Relaxed point defects in BiGeTe3 (R-3)

Each is one defect in a periodic cell, named by the atoms that it adds and removes. Nearby atoms may have rearranged, and its site needn't be the most stable one. Unless it was free, the lattice is the bulk crystal's, which may come from another functional.

One Te vacancy (Bi14Ge14Te41), relaxed in r2SCAN+rVV10:
69
Lattice="3.6808 10.6257 -7.2268 -7.3617 8.5005 7.2268 11.0425 2.1251 7.2268" pbc="T T T"
Ge 4.146 10.639 -5.717
Te 8.539 10.605 -2.053
Te 1.183 6.398 -2.039
Te 4.905 8.486 -2.025
Te 1.224 10.669 -2.03
Te 4.867 12.743 -2.018
Te 1.169 14.952 -1.962
Ge 3.621 6.393 -1.199
Ge 7.343 12.747 -1.234
Ge -0.059 12.751 -1.191
Bi -0.003 16.951 -0.122
Bi -0.025 4.211 -0.025
Bi -0.017 8.49 -0.024
Bi 7.378 8.522 -0.014
Bi 3.671 10.622 -0.015
Bi 11.086 10.667 -0.014
Bi 3.728 14.892 0.045
Ge 3.674 6.369 1.213
Ge 7.366 12.737 1.177
Ge -0.01 12.756 1.219
Te -1.193 2.09 1.939
Te 13.513 10.707 1.927
Te 2.452 4.203 1.955
Te -1.211 6.383 1.979
Te 6.133 6.386 2.02
Te 2.429 8.497 2.003
Te 9.8 8.525 2.002
Te -1.239 10.621 2.01
Te 6.119 10.615 1.99
Te 2.46 12.736 2.005
Te 9.821 12.747 2.008
Te -1.235 14.904 1.998
Te 6.137 14.877 2
Te 2.422 16.986 1.984
Te -2.442 8.484 5.148
Te 4.902 4.249 5.203
Te 1.246 6.35 5.222
Te 8.577 6.357 5.204
Te 4.893 8.498 5.22
Te 1.224 10.64 5.232
Te 8.575 10.639 5.218
Te 4.909 12.742 5.224
Te 1.201 14.853 5.239
Te 8.542 14.875 5.212
Te 4.9 17.008 5.209
Te 8.54 19.136 5.222
Te 8.666 2.131 5.299
Te -2.501 12.704 5.255
Ge 0.009 8.488 6.009
Ge 7.362 8.495 6.023
Ge 3.673 14.874 6.027
Bi -3.682 10.694 7.084
Bi 7.41 4.217 7.233
Bi 3.719 6.361 7.216
Bi 3.683 10.602 7.224
Bi 7.343 12.767 7.237
Bi 7.324 17.055 7.232
Bi 0.04 12.739 7.313
Ge -0.011 8.491 8.42
Ge 7.357 8.496 8.433
Ge 3.666 14.893 8.436
Te 6.137 6.362 9.242
Te 2.453 8.492 9.225
Te -1.276 10.604 9.224
Te 6.121 10.63 9.235
Te 2.448 12.737 9.244
Te 6.125 14.881 9.237
Te 4.861 12.742 12.426
Ge 3.727 10.633 13.534
